Relaxed surfaces of Ca3Cu4Zn4 (I-43m)

Miller indices refer to the conventional cell with roughly a = 7.6 Å. A slab's termination, or an adsorbate's site, needn't be the most stable one. Unless it was free, the lattice is the bulk crystal's, which may come from another functional.

A (110) slab (6 Ca, 8 Cu and 8 Zn atoms), relaxed in r2SCAN with the first 11 atoms held:
22
Lattice="6.4675 0 0 -2.1558 6.0976 0 0 0 24.7522" pbc="T T F"
Zn 2.789 3.945 6.628
Ca 4.303 1.247 6.793
Ca -0.258 4.473 6.793
Zn 0.968 1.369 7.334
Cu 3.823 5.407 8.177
Cu 1.552 0 9.444
Zn 3.9 0 9.444
Cu -0.517 1.463 9.444
Ca 2.156 3.049 9.444
Zn -1.3 3.677 9.444
Cu 3.794 5.366 10.711
Zn 0.861 1.217 11.526
Ca 4.367 1.497 12.125
Ca -0.044 4.617 12.125
Zn 3.026 4.279 12.615
Cu 1.594 2.254 13.469
Cu 3.71 3.043 14.606
Cu 1.633 4.512 14.606
Zn 3.112 0.652 14.841
Zn -0.423 3.151 14.841
Ca 4.275 6.046 14.976
Cu 1.683 2.38 15.832

A (110) slab with O added as an adsorbate (6 Ca, 8 Cu, 1 O and 8 Zn atoms), relaxed in r2SCAN with the first 11 atoms held:
23
Lattice="6.4675 0 0 -2.1558 6.0976 0 0 0 24.7522" pbc="T T F"
Cu 1.674 2.367 6.413
Ca 4.271 6.041 7.308
Zn 3.104 0.643 7.426
Zn -0.429 3.141 7.426
Cu 3.704 3.032 7.637
Cu 1.624 4.503 7.637
Cu 1.589 2.247 8.771
Zn 3.012 4.259 9.623
Ca 4.312 1.524 10.167
Ca 0 4.573 10.167
Zn 0.856 1.21 10.711
Cu 3.764 5.347 11.554
Zn 5.126 3.61 12.686
Zn 3.915 0.083 12.781
Ca 2.073 3.069 12.847
Cu -0.58 5.998 12.762
Cu -0.475 1.437 12.866
Cu 3.806 5.321 14.036
Zn 1.034 1.025 14.88
Ca -0.427 3.892 15.591
Zn 2.884 3.684 15.742
Ca 4.198 0.842 15.753
O 4.435 2.808 16.425

A (110) slab with O added as an adsorbate (6 Ca, 8 Cu, 1 O and 8 Zn atoms), relaxed in r2SCAN with the first 11 atoms held:
23
Lattice="6.4675 0 0 -2.1558 6.0976 0 0 0 24.7522" pbc="T T F"
Cu 1.674 2.367 6.413
Ca 4.271 6.041 7.308
Zn 3.104 0.643 7.426
Zn -0.429 3.141 7.426
Cu 3.704 3.032 7.637
Cu 1.624 4.503 7.637
Cu 1.589 2.247 8.771
Zn 3.012 4.259 9.623
Ca 4.312 1.524 10.167
Ca 0 4.573 10.167
Zn 0.856 1.21 10.711
Cu 3.787 5.346 11.573
Cu 1.548 0.024 12.728
Zn 3.901 0.08 12.835
Cu -0.529 1.538 12.776
Ca 2.256 3.044 12.754
Zn -1.159 3.809 12.97
Cu 3.742 5.564 14.099
Zn 1.032 1.156 14.884
O 2.178 2.714 15.022
Ca 4.243 2.151 15.407
Ca 1.041 4.479 15.492
Zn 4.567 5.247 16.266

A (110) slab with OH added as an adsorbate (6 Ca, 8 Cu, 1 H, 1 O and 8 Zn atoms), relaxed in r2SCAN with the first 11 atoms held:
24
Lattice="6.4675 0 0 -2.1558 6.0976 0 0 0 24.7522" pbc="T T F"
Cu 1.674 2.367 6.413
Ca 4.271 6.041 7.308
Zn 3.104 0.643 7.426
Zn -0.429 3.141 7.426
Cu 3.704 3.032 7.637
Cu 1.624 4.503 7.637
Cu 1.589 2.247 8.771
Zn 3.012 4.259 9.623
Ca 4.312 1.524 10.167
Ca 0 4.573 10.167
Zn 0.856 1.21 10.711
Cu 3.798 5.346 11.549
Zn 3.928 0.043 12.74
Ca 2.11 3.067 12.776
Zn 5.143 3.609 12.754
Cu -0.567 6.019 12.784
Cu -0.465 1.434 12.887
Cu 3.84 5.338 14.053
Zn 1.091 1.163 14.89
Ca 4.245 1.044 15.557
Zn 2.745 3.839 15.647
Ca -0.376 4.129 15.569
O 4.577 2.929 16.742
H 4.4 3.019 17.682

A (110) slab (6 Ca, 8 Cu and 8 Zn atoms), relaxed in r2SCAN with the first 11 atoms held:
22
Lattice="6.4675 0 0 -2.1558 6.0976 0 0 0 24.7522" pbc="T T F"
Cu 1.674 2.367 6.413
Ca 4.271 6.041 7.308
Zn 3.104 0.643 7.426
Zn -0.429 3.141 7.426
Cu 3.704 3.032 7.637
Cu 1.624 4.503 7.637
Cu 1.589 2.247 8.771
Zn 3.012 4.259 9.623
Ca 4.312 1.524 10.167
Ca 0 4.573 10.167
Zn 0.856 1.21 10.711
Cu 3.778 5.347 11.567
Ca 2.156 3.046 12.697
Cu 5.946 1.44 12.833
Zn 5.157 3.647 12.771
Cu -0.629 6.091 12.836
Zn 1.714 6.074 12.772
Cu 3.791 5.366 14.083
Zn 1.001 1.421 14.905
Ca 4.306 1.199 15.44
Ca -0.307 4.462 15.44
Zn 2.705 3.829 15.547

A (321) slab (15 Ca, 20 Cu and 20 Zn atoms), relaxed in r2SCAN with the first 20 atoms held:
55
Lattice="6.4675 0 0 -2.1558 16.1329 0 0 0 24.2073" pbc="T T F"
Zn -1.3 11.049 10.298
Zn 0.856 14.286 10.328
Cu 1.552 3.457 10.71
Zn 3.9 3.457 10.71
Ca 2.156 11.523 10.71
Zn 0.856 1.17 11.502
Ca 4.312 0.576 11.707
Ca 0 8.643 11.707
Cu -0.517 12.722 11.748
Cu 5.95 3.181 12.146
Cu -0.517 15.211 12.227
Zn 0.856 5.287 12.294
Zn 3.012 8.524 12.324
Ca 4.312 5.762 12.705
Cu 1.552 13.828 12.705
Zn 3.9 13.828 12.705
Zn 0.856 11.541 13.498
Ca 2.156 2.881 13.703
Cu 1.639 6.961 13.744
Ca 4.312 10.947 13.703
Zn 3.09 12.722 7.612
Ca 0.015 12.13 7.718
Ca 4.389 4.198 7.81
Cu 3.844 8.158 7.874
Zn 5.145 0.646 8.333
Cu 3.891 10.617 8.277
Cu 1.85 14.671 8.25
Zn 1.069 3.869 8.361
Zn 1.782 9.414 8.442
Ca 2.116 1.016 8.675
Cu -0.548 9.223 8.814
Zn 5.224 6.893 9.383
Ca 2.021 6.479 9.624
Cu 5.966 2.361 9.714
Ca 4.283 14.385 9.829
Cu 3.791 8.931 10.15
Cu -0.497 4.826 10.238
Cu -0.529 13.559 14.122
Cu 1.562 9.44 14.18
Zn 5.19 2.759 14.265
Zn 0.913 15.644 14.298
Zn -0.446 7.866 14.583
Cu 3.709 8.18 14.73
Ca -2.111 16.01 14.9
Zn 3.162 5.929 15.604
Cu 3.794 1.262 15.688
Ca 1.803 13.159 15.857
Ca 0.064 5.198 15.967
Cu 1.637 7.854 16.042
Cu 3.771 3.666 16.071
Zn -1.542 12.674 16.071
Zn 2.831 10.075 16.219
Cu 5.844 2.332 16.507
Zn 1.768 2.298 16.635
Ca -0.402 9.855 16.73

A (321) slab with O added as an adsorbate (15 Ca, 20 Cu, 1 O and 20 Zn atoms), relaxed in r2SCAN with the first 29 atoms held:
56
Lattice="6.4675 0 0 -2.1558 16.1329 0 0 0 24.2073" pbc="T T F"
Ca -0.402 9.855 6.227
Zn 1.768 2.298 6.323
Cu 5.844 2.332 6.45
Zn 2.831 10.075 6.739
Cu 3.771 3.666 6.886
Cu 1.637 7.854 6.915
Zn -1.542 12.674 6.886
Ca 0.064 5.198 6.99
Ca 1.803 13.159 7.1
Cu 3.794 1.262 7.269
Zn 3.162 5.929 7.353
Ca -2.111 16.01 8.057
Cu 3.709 8.18 8.228
Zn -0.446 7.866 8.375
Zn 5.19 2.759 8.692
Zn 0.913 15.644 8.659
Cu 1.562 9.44 8.777
Cu -0.529 13.559 8.835
Cu 1.639 6.961 9.214
Ca 2.156 2.881 9.254
Ca 4.312 10.947 9.254
Zn 0.856 11.541 9.46
Ca 4.312 5.762 10.252
Cu 1.552 13.828 10.252
Zn 3.9 13.828 10.252
Zn 3.012 8.524 10.633
Zn 0.856 5.287 10.663
Cu -0.517 15.211 10.731
Cu 5.95 3.181 10.811
Ca -0.028 8.619 11.216
Cu -0.505 12.741 11.161
Ca 4.304 0.614 11.251
Zn 0.913 1.165 11.54
Cu 1.658 3.465 12.084
Zn 3.989 3.479 12.326
Ca 2.075 11.422 12.294
Zn -1.238 11.111 12.639
Cu -0.376 4.829 12.746
Zn 0.797 14.313 12.677
Cu 3.91 8.943 12.772
Cu 6.101 2.386 13.249
Ca 4.201 14.366 13.174
Ca 2.048 6.583 13.407
Zn 5.279 6.905 13.566
Cu -0.414 9.259 14.102
Zn 4.919 0.801 14.51
Zn 1.371 3.756 14.468
O -0.505 14.583 14.487
Ca 1.869 0.632 14.585
Cu 4.028 10.621 14.635
Zn 1.852 9.594 14.781
Cu 1.901 14.693 14.762
Cu 3.932 8.211 15.072
Ca 4.581 4.153 15.183
Zn 2.809 12.506 15.247
Ca -0.239 12.574 15.295

A (321) slab with O added as an adsorbate (15 Ca, 20 Cu, 1 O and 20 Zn atoms), relaxed in r2SCAN with the first 27 atoms held:
56
Lattice="6.4675 0 0 -2.1558 16.1329 0 0 0 24.2073" pbc="T T F"
Zn 3.09 12.722 6.362
Ca 0.015 12.13 6.468
Ca 4.389 4.198 6.56
Cu 3.844 8.158 6.624
Cu 3.891 10.617 7.027
Cu 1.85 14.671 7
Zn 5.145 0.646 7.083
Zn 1.069 3.869 7.111
Zn 1.782 9.414 7.192
Ca 2.116 1.016 7.425
Cu -0.548 9.223 7.564
Zn 5.224 6.893 8.133
Ca 2.021 6.479 8.374
Cu 5.966 2.361 8.464
Ca 4.283 14.385 8.579
Cu 3.791 8.931 8.9
Cu -0.497 4.826 8.988
Zn -1.3 11.049 9.048
Zn 0.856 14.286 9.078
Cu 1.552 3.457 9.46
Zn 3.9 3.457 9.46
Ca 2.156 11.523 9.46
Zn 0.856 1.17 10.252
Ca 4.312 0.576 10.457
Ca 0 8.643 10.457
Cu -0.517 12.722 10.498
Cu 5.95 3.181 10.896
Zn 0.876 5.309 11.007
Cu -0.497 15.224 11.031
Zn 2.973 8.489 11.085
Ca 4.313 5.728 11.485
Cu 1.543 13.78 11.485
Zn 3.875 13.872 11.47
Zn 0.848 11.502 12.19
Ca 4.244 10.962 12.423
Ca 2.047 2.849 12.476
Cu 1.677 6.891 12.53
Cu -0.564 13.522 12.851
Zn 5.125 2.7 12.977
Cu 1.641 9.457 12.993
Zn 0.948 15.524 13.126
Zn -0.359 8.005 13.406
Cu 3.775 8.06 13.417
Ca 4.334 15.932 13.719
Cu 3.776 1.227 14.436
Zn 3.116 5.855 14.367
Ca -0.015 5.23 14.682
Cu 3.761 3.613 14.805
Cu 1.713 7.829 14.806
Ca 1.707 12.865 14.842
Zn -1.466 12.54 14.942
Zn 3.107 9.883 14.988
Cu 5.85 2.315 15.21
Zn 1.763 2.272 15.419
Ca -0.208 9.881 15.821
O 0.098 11.947 15.872

A (321) slab (15 Ca, 20 Cu and 20 Zn atoms), relaxed in r2SCAN with the first 29 atoms held:
55
Lattice="6.4675 0 0 -2.1558 16.1329 0 0 0 24.2073" pbc="T T F"
Ca -0.402 9.855 6.227
Zn 1.768 2.298 6.323
Cu 5.844 2.332 6.45
Zn 2.831 10.075 6.739
Cu 3.771 3.666 6.886
Cu 1.637 7.854 6.915
Zn -1.542 12.674 6.886
Ca 0.064 5.198 6.99
Ca 1.803 13.159 7.1
Cu 3.794 1.262 7.269
Zn 3.162 5.929 7.353
Ca -2.111 16.01 8.057
Cu 3.709 8.18 8.228
Zn -0.446 7.866 8.375
Zn 5.19 2.759 8.692
Zn 0.913 15.644 8.659
Cu 1.562 9.44 8.777
Cu -0.529 13.559 8.835
Cu 1.639 6.961 9.214
Ca 2.156 2.881 9.254
Ca 4.312 10.947 9.254
Zn 0.856 11.541 9.46
Ca 4.312 5.762 10.252
Cu 1.552 13.828 10.252
Zn 3.9 13.828 10.252
Zn 3.012 8.524 10.633
Zn 0.856 5.287 10.663
Cu -0.517 15.211 10.731
Cu 5.95 3.181 10.811
Ca 4.342 0.592 11.215
Ca -0.018 8.678 11.236
Cu -0.505 12.73 11.174
Zn 0.893 1.171 11.514
Cu 1.623 3.453 12.132
Zn 3.957 3.453 12.316
Ca 2.116 11.491 12.276
Cu -0.432 4.835 12.726
Zn -1.267 11.134 12.677
Zn 0.834 14.305 12.659
Cu 3.837 8.976 12.794
Ca 4.276 14.377 13.128
Cu 6.041 2.386 13.258
Ca 2.077 6.529 13.3
Zn 5.292 6.927 13.554
Cu -0.495 9.273 14.111
Ca 2.154 0.998 14.326
Zn 1.221 3.88 14.507
Zn 5.178 0.657 14.6
Zn 1.824 9.429 14.564
Cu 3.928 10.639 14.678
Cu 1.866 14.684 14.724
Cu 3.904 8.178 15.061
Ca 4.499 4.261 15.175
Ca 0.037 12.15 15.279
Zn 3.102 12.728 15.352

A (321) slab with OH added as an adsorbate (15 Ca, 20 Cu, 1 H, 1 O and 20 Zn atoms), relaxed in r2SCAN with the first 27 atoms held:
57
Lattice="6.4675 0 0 -2.1558 16.1329 0 0 0 24.2073" pbc="T T F"
Zn 3.09 12.722 6.362
Ca 0.015 12.13 6.468
Ca 4.389 4.198 6.56
Cu 3.844 8.158 6.624
Cu 3.891 10.617 7.027
Cu 1.85 14.671 7
Zn 5.145 0.646 7.083
Zn 1.069 3.869 7.111
Zn 1.782 9.414 7.192
Ca 2.116 1.016 7.425
Cu -0.548 9.223 7.564
Zn 5.224 6.893 8.133
Ca 2.021 6.479 8.374
Cu 5.966 2.361 8.464
Ca 4.283 14.385 8.579
Cu 3.791 8.931 8.9
Cu -0.497 4.826 8.988
Zn -1.3 11.049 9.048
Zn 0.856 14.286 9.078
Cu 1.552 3.457 9.46
Zn 3.9 3.457 9.46
Ca 2.156 11.523 9.46
Zn 0.856 1.17 10.252
Ca 4.312 0.576 10.457
Ca 0 8.643 10.457
Cu -0.517 12.722 10.498
Cu 5.95 3.181 10.896
Zn 0.882 5.33 11.018
Cu -0.589 15.202 11.042
Zn 2.948 8.41 11.053
Zn 3.831 13.762 11.544
Cu 1.493 13.916 11.457
Ca 4.312 5.72 11.578
Ca 4.5 10.799 12.145
Ca 2.004 2.85 12.474
Zn 1.143 11.772 12.549
Cu 1.642 6.909 12.591
Cu 1.501 9.468 12.806
Cu -0.585 13.5 12.907
Zn 5.063 2.743 12.976
Zn 0.802 15.688 13.066
Zn -0.444 7.984 13.409
Cu 3.691 8.269 13.46
Ca 4.188 15.975 13.704
Zn 3.993 12.801 14.29
Cu 3.695 1.291 14.483
Zn 3.159 6.064 14.459
Zn 2.823 10.459 14.601
Ca 0.048 5.259 14.735
Cu 3.697 3.739 14.764
Cu 1.645 8.084 14.782
Cu 5.773 2.394 15.217
Ca 1.144 13.608 15.286
Zn 1.698 2.359 15.419
Ca -0.438 10.371 15.356
O 0.424 11.986 16.593
H 0.791 11.827 17.466
